Relaxed structures from a DFT study of Ta in place of Hf paired with N in place of O at the 180° domain wall on (010) in polar orthorhombic (Pca21) HfO2

They can include metastable forms and reference structures, such as a clean host or a free molecule. Learned potentials proposed many of the starting structures, and made any amorphous part.

The defect with the wall at one place (Hf55NO111Ta), relaxed in r2SCAN+rVV10:
168
Lattice="5.0433 5.2312 0 -5.0433 5.2312 0 0.0001 0.0002 35.0619" pbc="T T T"
O -1.267 1.369 0.225
O -3.788 6.481 0.225
O 1.255 6.481 0.225
O -1.266 6.6 0.225
Hf 0.032 2.797 1.152
Hf -2.49 5.053 1.152
Hf 2.553 5.053 1.152
Hf 0.032 8.028 1.152
O -3.139 3.283 2.11
O 1.904 3.283 2.11
O -0.618 4.567 2.11
O -0.618 9.798 2.11
O -0.61 1.95 2.884
O -3.131 5.9 2.884
O 1.912 5.9 2.884
O -0.61 7.181 2.884
Hf 0.047 0.177 3.841
Hf 0.047 5.408 3.84
Hf -2.474 7.672 3.84
Hf 2.569 7.672 3.84
O -1.217 3.855 4.79
O -3.739 3.994 4.79
O 1.305 3.994 4.79
O -1.217 9.086 4.79
O 1.305 1.379 5.217
O -1.217 6.47 5.217
O 3.827 6.47 5.217
O 1.305 6.611 5.217
Hf 0.046 2.792 6.166
Hf -2.476 5.057 6.166
Hf 2.567 5.057 6.166
Hf 0.046 8.023 6.166
O -3.135 3.285 7.124
O 1.908 3.285 7.124
O -0.614 4.564 7.124
O -0.614 9.795 7.124
O -0.623 1.952 7.897
O -3.145 5.898 7.897
O 1.898 5.898 7.897
O -0.623 7.183 7.897
Hf 0.024 0.181 8.854
Hf 0.024 5.412 8.854
Hf -2.497 7.668 8.854
Hf 2.546 7.668 8.854
O 1.246 3.865 9.782
O -1.275 3.984 9.782
O 3.768 3.984 9.783
O 1.246 9.096 9.783
O 1.275 1.368 10.236
O -1.246 6.481 10.235
O 3.797 6.481 10.236
O 1.275 6.6 10.235
Hf -0.024 2.796 11.162
Hf -2.546 5.052 11.162
Hf 2.497 5.052 11.162
Hf -0.024 8.028 11.162
O -1.896 3.284 12.123
O 3.147 3.284 12.123
O 0.625 4.565 12.122
O 0.626 9.796 12.123
O 0.613 1.947 12.892
O -1.909 5.901 12.892
O 3.134 5.901 12.893
O 0.613 7.178 12.892
Hf 2.471 7.674 13.85
Hf -0.049 0.175 13.85
Hf -0.05 5.406 13.85
Hf -2.571 7.674 13.851
O 1.213 3.849 14.807
O -1.309 3.999 14.808
O 3.735 4 14.809
O 1.212 9.08 14.809
O -1.309 1.386 15.223
O -3.831 6.461 15.225
O 1.213 6.463 15.225
O -1.308 6.618 15.223
Hf -0.049 2.787 16.18
Hf -2.568 5.059 16.18
Hf 2.474 5.062 16.18
Hf -0.048 8.018 16.181
O -1.885 3.302 17.163
O 3.159 3.305 17.161
O 0.637 4.547 17.157
O 0.642 9.774 17.169
O 0.631 1.931 17.888
O -1.886 5.922 17.882
O 3.153 5.921 17.889
O 0.632 7.166 17.893
Hf -0.06 0.169 18.867
Hf -0.052 5.397 18.863
Hf -2.577 7.676 18.862
Hf 2.464 7.681 18.874
O 1.21 3.841 19.827
O -1.33 4.021 19.825
O 3.727 4.003 19.829
O 1.196 9.066 19.867
O -1.321 1.388 20.241
O -3.841 6.442 20.23
O 1.205 6.446 20.233
O -1.318 6.618 20.235
Hf -0.051 2.783 21.21
Hf -2.574 5.072 21.201
Hf 2.473 5.052 21.197
Hf -0.057 7.993 21.209
O -1.914 3.298 22.158
O 3.15 3.282 22.158
O 0.648 4.546 22.179
O 0.596 9.753 22.241
N 0.601 1.867 22.938
O -1.827 5.91 22.892
O 3.203 5.875 22.936
O 0.688 7.144 22.893
Ta 0.001 0.286 23.83
Hf -0.016 5.406 23.889
Hf -2.564 7.666 23.863
Hf 2.507 7.688 23.882
O -1.279 3.996 24.837
O 3.778 4.028 24.82
O 1.235 9.128 24.794
O 1.246 3.846 24.852
O -1.267 1.366 25.239
O -3.828 6.426 25.275
O 1.248 6.486 25.251
O -1.292 6.617 25.251
Hf -0.02 2.791 26.213
Hf -2.536 5.054 26.212
Hf 2.51 5.055 26.194
Hf -0.025 8.045 26.181
O -1.866 3.287 27.171
O 3.181 3.301 27.175
O -4.372 4.538 27.19
O 0.654 4.549 27.181
O 0.661 1.932 27.916
O -1.87 5.913 27.921
O 3.184 5.916 27.909
O 0.648 7.167 27.906
Hf -0.024 0.173 28.89
Hf -0.025 5.41 28.887
Hf -2.543 7.678 28.891
Hf 2.488 7.672 28.887
O 1.235 3.849 29.845
O -1.288 3.999 29.84
O 3.756 4.001 29.845
O 1.234 9.079 29.849
O -1.29 1.383 30.262
O -3.81 6.467 30.264
O 1.233 6.467 30.262
O -1.288 6.615 30.267
Hf -0.032 2.792 31.215
Hf -2.551 5.057 31.216
Hf 2.491 5.058 31.218
Hf -0.031 8.024 31.22
O -1.892 3.286 32.176
O 3.151 3.287 32.177
O 0.628 4.565 32.175
O 0.629 9.796 32.177
O 0.637 1.952 32.947
O -1.884 5.9 32.947
O 3.159 5.9 32.948
O 0.638 7.181 32.948
Hf -0.013 0.182 33.906
Hf -0.014 5.412 33.906
Hf -2.535 7.668 33.905
Hf 2.509 7.669 33.906
O -1.237 3.866 34.834
O -3.759 3.984 34.834
O 1.284 3.984 34.834
O -1.237 9.097 34.834

The defect with the wall at one place (Hf55NO111Ta), relaxed in r2SCAN+rVV10:
168
Lattice="5.0433 5.2312 0 -5.0433 5.2312 0 0.0001 0.0002 35.0619" pbc="T T T"
O -1.214 1.366 0.227
O -3.736 6.479 0.227
O 1.308 6.479 0.227
O -1.214 6.598 0.227
Hf 0.085 2.795 1.154
Hf -2.436 5.05 1.154
Hf 2.607 5.05 1.154
Hf 0.085 8.026 1.154
O -3.086 3.282 2.114
O 1.957 3.281 2.114
O -0.564 4.564 2.113
O -0.565 9.794 2.114
O -0.552 1.945 2.884
O -3.074 5.9 2.884
O 1.969 5.899 2.883
O -0.553 7.176 2.883
Hf 0.11 0.173 3.842
Hf 0.11 5.404 3.842
Hf -2.411 7.672 3.842
Hf 2.632 7.672 3.842
O -1.152 3.847 4.798
O -3.674 3.998 4.8
O 1.37 3.997 4.799
O -1.151 9.078 4.8
O -1.152 1.228 5.216
O -1.152 6.461 5.216
O -3.674 6.616 5.215
O 1.369 6.616 5.214
Hf 0.109 2.786 6.171
Hf -2.413 5.06 6.171
Hf 2.629 5.057 6.172
Hf 0.108 8.016 6.173
O -0.577 4.545 7.148
O -3.098 3.303 7.151
O 1.945 3.3 7.155
O -0.582 9.772 7.159
O -0.571 1.929 7.879
O -3.093 5.919 7.88
O 1.945 5.921 7.873
O -0.572 7.164 7.884
Hf 0.12 0.167 8.858
Hf 0.113 5.395 8.855
Hf -2.404 7.678 8.866
Hf 2.637 7.674 8.854
O -1.15 3.839 9.818
O -3.667 4.001 9.819
O 1.389 4.019 9.816
O -1.136 9.064 9.857
O -1.142 1.21 10.221
O -1.145 6.444 10.225
O -3.663 6.617 10.232
O 1.378 6.616 10.226
Hf 0.111 2.781 11.201
Hf -2.413 5.05 11.188
Hf 2.635 5.07 11.193
Hf 0.117 7.992 11.2
O -3.089 3.28 12.149
O 1.975 3.296 12.149
O -0.589 4.544 12.171
O -0.535 9.751 12.231
N -0.54 1.865 12.928
O -3.143 5.873 12.926
O 1.89 5.907 12.884
O -0.625 7.143 12.885
Ta 0.061 0.285 13.82
Hf 0.077 5.404 13.88
Hf -2.445 7.687 13.873
Hf 2.625 7.666 13.856
O -1.184 3.844 14.844
O -3.716 4.026 14.811
O 1.34 3.995 14.828
O -1.174 9.125 14.785
O -1.187 6.484 15.243
O -3.715 6.597 15.229
O 1.353 6.615 15.242
O 3.889 6.423 15.265
Hf 0.083 2.79 16.206
Hf -2.448 5.053 16.186
Hf 2.598 5.053 16.202
Hf 0.087 8.044 16.172
O -3.12 3.3 17.167
O 1.927 3.287 17.163
O -0.593 4.547 17.172
O -0.61 9.768 17.181
O -0.6 1.931 17.907
O -3.123 5.915 17.9
O 1.931 5.912 17.912
O -0.587 7.165 17.897
Hf 0.085 0.171 18.882
Hf 0.087 5.409 18.878
Hf -2.426 7.671 18.879
Hf 2.605 7.676 18.882
O -1.173 3.847 19.836
O -3.694 4 19.836
O 1.35 3.998 19.832
O -1.172 9.077 19.841
O -1.172 1.234 20.255
O -1.171 6.465 20.253
O -3.691 6.612 20.253
O 1.35 6.614 20.257
Hf 0.093 2.791 21.207
Hf -2.429 5.056 21.21
Hf 2.613 5.056 21.208
Hf 0.093 8.023 21.212
O -3.089 3.286 22.168
O 1.954 3.285 22.167
O -0.566 4.564 22.166
O -0.568 9.795 22.169
O -0.576 1.95 22.938
O -3.098 5.899 22.939
O 1.945 5.899 22.938
O -0.577 7.18 22.939
Hf 0.075 0.181 23.897
Hf 0.075 5.411 23.897
Hf -2.447 7.668 23.898
Hf 2.597 7.667 23.897
O 1.298 3.865 24.825
O -1.223 3.983 24.825
O 3.82 3.983 24.825
O 1.299 9.096 24.825
O -1.194 1.249 25.278
O -1.194 6.48 25.278
O -3.716 6.599 25.278
O 1.328 6.599 25.278
Hf 0.03 2.796 26.206
Hf -2.492 5.051 26.206
Hf 2.551 5.052 26.206
Hf 0.03 8.027 26.206
O -1.843 3.281 27.163
O -4.365 4.566 27.163
O 0.679 4.566 27.163
O -1.843 8.513 27.163
O 0.671 1.948 27.937
O -1.851 5.899 27.937
O 3.193 5.899 27.937
O 0.671 7.179 27.937
Hf 0.014 0.176 28.894
Hf 0.014 5.407 28.894
Hf -2.508 7.671 28.894
Hf 2.535 7.671 28.894
O 1.278 3.853 29.843
O -1.244 3.993 29.843
O 3.799 3.993 29.843
O 1.278 9.085 29.843
O -1.244 1.378 30.27
O -3.766 6.469 30.27
O 1.278 6.469 30.27
O -1.244 6.609 30.27
Hf 0.015 2.791 31.22
Hf -2.506 5.056 31.219
Hf 2.537 5.056 31.219
Hf 0.015 8.022 31.22
O -1.847 3.284 32.177
O -4.369 4.562 32.177
O 0.675 4.562 32.177
O -1.847 8.515 32.177
O 0.684 1.95 32.95
O -1.837 5.896 32.95
O 3.206 5.896 32.95
O 0.684 7.181 32.95
Hf 0.037 0.18 33.908
Hf 0.037 5.411 33.908
Hf -2.485 7.666 33.908
Hf 2.559 7.666 33.908
O -1.185 3.863 34.835
O -3.707 3.982 34.836
O 1.336 3.982 34.836
O -1.185 9.094 34.836

The defect with the wall at one place (Hf55NO111Ta), relaxed in r2SCAN+rVV10:
168
Lattice="5.0433 5.2312 0 -5.0433 5.2312 0 0.0001 0.0002 35.0619" pbc="T T T"
O -1.272 1.368 0.228
O -3.794 6.48 0.228
O 1.249 6.48 0.228
O -1.272 6.599 0.228
Hf 0.025 2.796 1.155
Hf -2.496 5.052 1.155
Hf 2.547 5.052 1.155
Hf 0.025 8.027 1.155
O -3.145 3.282 2.113
O 1.898 3.282 2.113
O -0.624 4.566 2.113
O -0.624 9.797 2.113
O -0.616 1.948 2.887
O -3.138 5.899 2.887
O 1.906 5.899 2.887
O -0.616 7.18 2.887
Hf 0.041 0.176 3.844
Hf 0.041 5.407 3.844
Hf -2.481 7.672 3.844
Hf 2.563 7.672 3.844
O -1.223 3.854 4.793
O -3.745 3.994 4.793
O 1.298 3.993 4.793
O -1.223 9.085 4.793
O 1.299 1.378 5.22
O -1.223 6.469 5.22
O 3.82 6.469 5.22
O 1.299 6.609 5.22
Hf 0.039 2.791 6.169
Hf -2.482 5.056 6.169
Hf 2.561 5.056 6.169
Hf 0.039 8.022 6.169
O -3.142 3.284 7.127
O 1.902 3.284 7.126
O -0.62 4.563 7.127
O -0.62 9.794 7.126
O -0.63 1.95 7.9
O -3.151 5.897 7.9
O 1.892 5.897 7.9
O -0.63 7.181 7.899
Hf 0.018 0.18 8.857
Hf 0.018 5.411 8.857
Hf -2.504 7.667 8.858
Hf 2.539 7.667 8.857
O 1.24 3.863 9.784
O -1.282 3.982 9.785
O 3.762 3.983 9.786
O 1.239 9.095 9.786
O 1.269 1.366 10.239
O -1.252 6.48 10.237
O 3.79 6.48 10.237
O 1.269 6.598 10.239
Hf -0.031 2.794 11.165
Hf -2.551 5.05 11.165
Hf 2.491 5.052 11.164
Hf -0.03 8.025 11.166
O -1.902 3.282 12.127
O 3.141 3.285 12.124
O 0.619 4.565 12.121
O 0.625 9.791 12.132
O 0.606 1.946 12.895
O -1.912 5.904 12.889
O 3.128 5.904 12.895
O 0.606 7.181 12.899
Hf -0.053 5.399 13.85
Hf -2.578 7.671 13.848
Hf -0.061 0.172 13.852
Hf 2.463 7.675 13.859
O 1.212 3.847 14.805
O -1.327 4.012 14.802
O 3.729 3.995 14.807
O 1.198 9.072 14.844
O -1.318 1.381 15.229
O -3.838 6.446 15.219
O 1.208 6.45 15.222
O -1.315 6.612 15.224
Hf -0.049 2.783 16.19
Hf 2.475 5.049 16.178
Hf -2.571 5.069 16.182
Hf -0.053 7.995 16.191
O -1.915 3.295 17.137
O 3.149 3.28 17.139
O 0.647 4.546 17.159
O 0.595 9.753 17.22
N 0.595 1.869 17.923
O -1.834 5.905 17.878
O 3.2 5.872 17.919
O 0.683 7.145 17.878
Ta -0.001 0.285 18.812
Hf -2.565 7.664 18.846
Hf -0.017 5.405 18.87
Hf 2.507 7.687 18.864
O 1.245 3.844 19.834
O -1.28 3.993 19.819
O 3.777 4.026 19.802
O 1.234 9.126 19.775
O -1.268 1.364 20.222
O 1.248 6.484 20.233
O -1.292 6.615 20.233
O -3.828 6.423 20.257
Hf -0.021 2.789 21.196
Hf -2.536 5.053 21.194
Hf 2.51 5.054 21.176
Hf -0.025 8.043 21.162
O -1.864 3.288 22.154
O -4.369 4.535 22.174
O 0.656 4.546 22.165
O -1.859 8.533 22.16
O 0.662 1.93 22.896
O -1.869 5.913 22.901
O 3.185 5.916 22.889
O 0.649 7.164 22.886
Hf -0.026 0.17 23.872
Hf -0.027 5.408 23.869
Hf -2.545 7.678 23.873
Hf 2.485 7.672 23.869
O 1.233 3.843 24.833
O -1.291 4.003 24.829
O 3.754 4.005 24.834
O 1.231 9.073 24.838
O -1.292 1.388 25.241
O -3.812 6.459 25.243
O 1.231 6.459 25.24
O -1.29 6.621 25.245
Hf -0.03 2.787 26.201
Hf -2.55 5.059 26.203
Hf 2.492 5.061 26.205
Hf -0.03 8.02 26.206
O -1.867 3.301 27.182
O 3.176 3.302 27.184
O 0.653 4.548 27.181
O 0.655 9.779 27.184
O 0.653 1.932 27.912
O -1.868 5.918 27.912
O 3.176 5.918 27.912
O 0.655 7.161 27.912
Hf -0.031 0.173 28.891
Hf -0.031 5.403 28.89
Hf -2.554 7.676 28.89
Hf 2.491 7.677 28.891
O 1.228 3.847 29.848
O -1.294 4.002 29.848
O 3.75 4.002 29.848
O 1.228 9.078 29.848
O -1.295 1.384 30.265
O -3.817 6.465 30.265
O 1.227 6.465 30.264
O -1.295 6.614 30.265
Hf -0.037 2.791 31.221
Hf -2.558 5.058 31.22
Hf 2.485 5.058 31.22
Hf -0.037 8.022 31.22
O -1.898 3.285 32.18
O 3.145 3.285 32.179
O 0.623 4.563 32.179
O 0.623 9.795 32.179
O 0.632 1.949 32.95
O -1.889 5.899 32.95
O 3.154 5.899 32.949
O 0.632 7.18 32.95
Hf -0.019 0.18 33.909
Hf -0.019 5.412 33.909
Hf -2.541 7.668 33.908
Hf 2.502 7.668 33.908
O -1.243 3.865 34.837
O -3.765 3.983 34.837
O 1.278 3.983 34.837
O -1.243 9.097 34.837

The defect with the wall at one place (Hf55NO111Ta), relaxed in r2SCAN+rVV10:
168
Lattice="5.0433 5.2312 0 -5.0433 5.2312 0 0.0001 0.0002 35.0619" pbc="T T T"
O -1.272 1.367 0.227
O -3.794 6.479 0.227
O 1.249 6.479 0.227
O -1.272 6.598 0.227
Hf 0.026 2.795 1.155
Hf -2.496 5.051 1.155
Hf 2.547 5.051 1.155
Hf 0.026 8.026 1.155
O -3.147 3.282 2.115
O 1.897 3.282 2.115
O -0.625 4.564 2.115
O -0.625 9.795 2.115
O -0.616 1.947 2.885
O -3.137 5.899 2.885
O 1.906 5.899 2.885
O -0.615 7.178 2.885
Hf 0.044 0.174 3.843
Hf 0.045 5.405 3.843
Hf -2.477 7.671 3.843
Hf 2.566 7.671 3.843
O -1.219 3.849 4.8
O -3.741 3.997 4.799
O 1.302 3.997 4.799
O -1.219 9.08 4.799
O 1.302 1.384 5.217
O -1.22 6.461 5.217
O 3.823 6.462 5.217
O 1.302 6.615 5.217
Hf 0.04 2.787 6.173
Hf -2.482 5.059 6.173
Hf 2.561 5.059 6.173
Hf 0.039 8.018 6.173
O 1.879 3.299 7.15
O -0.643 9.777 7.15
O -3.165 3.299 7.15
O -0.643 4.546 7.151
O -0.644 1.931 7.883
O -3.166 5.914 7.883
O 1.877 5.914 7.883
O -0.644 7.162 7.883
Hf 0.037 0.171 8.86
Hf 0.037 5.403 8.86
Hf -2.485 7.674 8.86
Hf 2.559 7.674 8.859
O -1.225 3.845 9.816
O -3.745 3.999 9.819
O 1.297 3.999 9.816
O -1.224 9.077 9.815
O 1.299 1.381 10.234
O -1.223 6.464 10.234
O 3.82 6.464 10.234
O 1.299 6.615 10.234
Hf 0.039 2.788 11.19
Hf -2.483 5.056 11.19
Hf 2.56 5.057 11.189
Hf 0.038 8.021 11.19
O 1.899 3.283 12.146
O -0.62 4.562 12.143
O -0.624 9.793 12.146
O -3.151 3.29 12.159
O -0.636 1.952 12.922
O -3.158 5.897 12.918
O 1.891 5.901 12.915
O -0.635 7.179 12.918
Hf 0.012 0.179 13.877
Hf 0.019 5.408 13.874
Hf -2.507 7.666 13.875
Hf 2.536 7.67 13.886
O 1.244 3.865 14.801
O -1.295 3.998 14.796
O 3.761 3.981 14.803
O 1.229 9.098 14.838
O 1.265 1.359 15.255
O -1.252 6.479 15.257
O 3.786 6.474 15.259
O 1.268 6.592 15.253
Hf -0.03 2.792 16.193
Hf 2.496 5.04 16.18
Hf -2.551 5.065 16.183
Hf -0.032 8.008 16.194
O -1.931 3.277 17.117
O 3.135 3.262 17.122
O 0.632 4.568 17.14
O 0.583 9.773 17.207
N 0.568 1.889 17.948
O -1.863 5.889 17.904
O 3.179 5.86 17.94
O 0.657 7.162 17.903
Ta -0.005 0.292 18.817
Hf -0.02 5.409 18.874
Hf -2.566 7.662 18.852
Hf 2.505 7.685 18.866
O 1.244 3.852 19.83
O -1.28 3.987 19.816
O 3.776 4.018 19.8
O 1.235 9.133 19.772
O -1.268 1.359 20.231
O 1.25 6.489 20.239
O -1.291 6.611 20.241
O -3.826 6.43 20.263
Hf -0.021 2.791 21.196
Hf -2.537 5.052 21.194
Hf 2.509 5.053 21.177
Hf -0.024 8.044 21.162
O -1.867 3.286 22.153
O 3.181 3.3 22.158
O -4.373 4.537 22.172
O 0.652 4.547 22.163
O 0.656 1.932 22.899
O -1.874 5.911 22.904
O 3.179 5.913 22.893
O 0.644 7.166 22.889
Hf -0.028 0.171 23.873
Hf -0.029 5.408 23.869
Hf -2.548 7.677 23.873
Hf 2.483 7.671 23.869
O 1.231 3.844 24.833
O -1.293 4.002 24.828
O 3.752 4.004 24.834
O 1.23 9.073 24.837
O -1.294 1.388 25.242
O -3.813 6.459 25.244
O 1.23 6.46 25.241
O -1.292 6.62 25.246
Hf -0.032 2.787 26.201
Hf -2.551 5.059 26.203
Hf 2.49 5.06 26.204
Hf -0.031 8.019 26.206
O -1.869 3.301 27.182
O 3.174 3.302 27.183
O 0.651 4.548 27.181
O 0.653 9.779 27.183
O 0.651 1.932 27.912
O -1.87 5.917 27.912
O 3.173 5.917 27.912
O 0.653 7.162 27.913
Hf -0.032 0.173 28.89
Hf -0.032 5.403 28.89
Hf -2.555 7.675 28.89
Hf 2.49 7.676 28.89
O 1.227 3.847 29.847
O -1.294 4.001 29.848
O 3.749 4.001 29.848
O 1.227 9.078 29.848
O -1.296 1.383 30.265
O -3.817 6.465 30.264
O 1.226 6.465 30.264
O -1.296 6.614 30.264
Hf -0.038 2.791 31.22
Hf -2.559 5.057 31.22
Hf 2.484 5.057 31.22
Hf -0.038 8.022 31.22
O -1.899 3.285 32.179
O 3.144 3.285 32.179
O 0.623 4.563 32.179
O 0.623 9.794 32.179
O 0.632 1.949 32.949
O -1.89 5.898 32.949
O 3.154 5.899 32.949
O 0.632 7.18 32.949
Hf -0.019 0.18 33.908
Hf -0.019 5.411 33.908
Hf -2.541 7.667 33.908
Hf 2.502 7.667 33.908
O -1.243 3.864 34.837
O -3.765 3.983 34.837
O 1.279 3.983 34.837
O -1.243 9.095 34.837

The defect with the wall at one place (Hf55NO111Ta), relaxed in r2SCAN+rVV10:
168
Lattice="5.0433 5.2312 0 -5.0433 5.2312 0 0.0001 0.0002 35.0619" pbc="T T T"
O -1.22 1.368 0.224
O -3.741 6.48 0.224
O 1.302 6.48 0.224
O -1.22 6.599 0.224
Hf 0.08 2.796 1.151
Hf -2.442 5.052 1.151
Hf 2.602 5.052 1.151
Hf 0.08 8.027 1.151
O -3.091 3.283 2.111
O 1.952 3.283 2.111
O -0.57 4.564 2.111
O -0.57 9.795 2.111
O -0.558 1.946 2.881
O -3.08 5.9 2.881
O 1.963 5.9 2.881
O -0.558 7.177 2.881
Hf 0.104 0.174 3.839
Hf 0.104 5.405 3.839
Hf -2.417 7.672 3.839
Hf 2.626 7.672 3.839
O -1.158 3.848 4.796
O -3.68 3.998 4.796
O 1.364 3.998 4.796
O -1.158 9.079 4.796
O -1.159 1.23 5.212
O -1.159 6.461 5.212
O -3.68 6.616 5.212
O 1.363 6.616 5.212
Hf 0.102 2.787 6.168
Hf -2.419 5.059 6.168
Hf 2.624 5.059 6.168
Hf 0.102 8.018 6.168
O -3.103 3.3 7.149
O 1.94 3.3 7.148
O -0.581 4.545 7.148
O -0.582 9.776 7.148
O -0.578 1.929 7.877
O -3.1 5.915 7.877
O 1.943 5.915 7.877
O -0.579 7.16 7.877
Hf 0.107 0.169 8.855
Hf 0.107 5.401 8.855
Hf -2.414 7.675 8.854
Hf 2.629 7.675 8.855
O -1.152 3.84 9.817
O -3.674 4.004 9.819
O 1.37 4.003 9.818
O -1.151 9.071 9.82
O -1.151 1.224 10.227
O -1.151 6.457 10.226
O -3.673 6.619 10.225
O 1.37 6.62 10.225
Hf 0.11 2.784 11.188
Hf -2.413 5.06 11.188
Hf 2.629 5.057 11.188
Hf 0.109 8.015 11.189
O -3.098 3.302 12.167
O 1.945 3.299 12.17
O -0.576 4.545 12.164
O -0.581 9.772 12.174
O -0.575 1.928 12.895
O -3.096 5.919 12.896
O 1.942 5.919 12.89
O -0.575 7.162 12.9
Hf 0.116 0.167 13.874
Hf 0.108 5.396 13.872
Hf -2.409 7.676 13.882
Hf 2.632 7.671 13.87
O -1.154 3.842 14.827
O -3.671 3.996 14.829
O 1.384 4.013 14.827
O -1.141 9.069 14.864
O -1.145 1.216 15.241
O -1.149 6.451 15.244
O 1.375 6.608 15.246
O -3.666 6.609 15.251
Hf 0.109 2.784 16.212
Hf -2.414 5.044 16.201
Hf 2.634 5.065 16.205
Hf 0.117 7.998 16.211
O -3.069 3.265 17.145
O 1.994 3.279 17.146
O -0.564 4.559 17.16
O -0.51 9.768 17.218
O 1.909 5.889 17.919
O -0.609 7.158 17.917
N -0.537 1.883 17.961
O -3.132 5.854 17.96
Ta 0.039 0.299 18.834
Hf 0.065 5.411 18.892
Hf -2.46 7.671 18.884
Hf 2.599 7.659 18.877
O 1.302 3.855 19.82
O -1.225 3.988 19.82
O 3.831 4.046 19.763
O 1.293 9.099 19.802
O -3.747 6.568 20.247
O -1.213 6.499 20.26
O 3.857 6.457 20.3
O 1.324 6.591 20.263
Hf 0.02 2.801 21.193
Hf -2.509 5.044 21.178
Hf 2.544 5.049 21.195
Hf 0.034 8.045 21.166
O -1.848 3.277 22.144
O 0.669 4.563 22.149
O -1.849 8.511 22.121
O -4.366 4.561 22.155
O 0.669 1.945 22.911
O -1.863 5.899 22.913
O 3.181 5.895 22.928
O 0.663 7.182 22.904
Hf 0.005 0.176 23.877
Hf 0 5.413 23.87
Hf -2.515 7.672 23.865
Hf 2.521 7.673 23.873
O 1.268 3.851 24.825
O -1.254 4 24.827
O 3.789 3.996 24.824
O 1.267 9.082 24.832
O -1.253 1.387 25.249
O -3.773 6.467 25.244
O 1.266 6.466 25.245
O -1.255 6.619 25.244
Hf 0.01 2.792 26.199
Hf -2.513 5.061 26.201
Hf 2.529 5.061 26.198
Hf 0.007 8.021 26.203
O -1.83 3.303 27.179
O -4.354 4.551 27.177
O 0.691 4.551 27.177
O -1.832 8.534 27.177
O 0.691 1.935 27.911
O -1.829 5.918 27.911
O 3.211 5.916 27.911
O 0.691 7.166 27.912
Hf 0.01 0.175 28.887
Hf 0.011 5.405 28.888
Hf -2.512 7.677 28.887
Hf 2.532 7.677 28.887
O 1.271 3.849 29.844
O -1.25 4.002 29.844
O 3.793 4.002 29.844
O 1.271 9.08 29.844
O -1.251 1.385 30.262
O -3.773 6.467 30.261
O 1.27 6.466 30.262
O -1.251 6.616 30.262
Hf 0.008 2.792 31.217
Hf -2.513 5.059 31.216
Hf 2.53 5.059 31.217
Hf 0.009 8.023 31.217
O -1.852 3.287 32.176
O -4.373 4.563 32.176
O 0.671 4.563 32.176
O -1.852 8.518 32.176
O 0.681 1.95 32.946
O -1.84 5.899 32.946
O 3.203 5.899 32.946
O 0.681 7.181 32.946
Hf 0.032 0.181 33.905
Hf 0.032 5.412 33.905
Hf -2.49 7.668 33.905
Hf 2.553 7.668 33.905
O -1.19 3.865 34.833
O -3.712 3.984 34.833
O 1.331 3.984 34.833
O -1.19 9.096 34.833
